Relaxed point defects in CaSc7In8Te16 (C2/m)

Each is one defect in a periodic cell, named by the atoms that it adds and removes. Nearby atoms may have rearranged, and its site needn't be the most stable one. Unless it was free, the lattice is the bulk crystal's, which may come from another functional.

One interstitial H atom (CaHIn8Sc7Te16), relaxed in r2SCAN+rVV10 with the lattice free:
33
Lattice="-4.8749 -0.0025 7.7365 -7.3015 8.4304 0.0074 -14.6206 -0.015 0.0089" pbc="T T T"
Sc -3.653 2.108 0.041
Sc -18.251 6.295 0.035
Te -8.599 2.112 1.592
Te -15.759 6.316 1.635
Te -12.189 8.376 1.64
Te -12.071 0.036 1.663
Te -15.841 2.228 1.707
Te -4.895 4.218 1.698
Te -8.679 6.122 1.666
Te -12.18 4.18 2.133
In -17.052 4.254 3.84
In -20.828 6.371 3.831
In -17.02 8.414 3.804
In -9.705 8.411 3.785
In -13.436 1.96 3.91
In -6.209 2.029 3.897
In -9.606 4.141 3.971
In -13.401 6.445 3.973
Te -18.288 2.11 5.89
Te -14.525 4.205 5.968
Te -10.855 6.179 6
Te -18.386 6.415 5.985
Te -10.959 2.072 6.06
Te -14.838 8.34 6.127
Te -14.707 0.065 6.152
Te -21.834 4.181 6.172
H -17.072 4.229 7.298
Sc -12.22 0.012 7.73
Sc -16.032 2.394 7.708
Sc -19.143 4.212 7.732
Sc -12.168 4.176 7.721
Sc -16.052 6.008 7.724
Ca -12.216 8.378 7.731
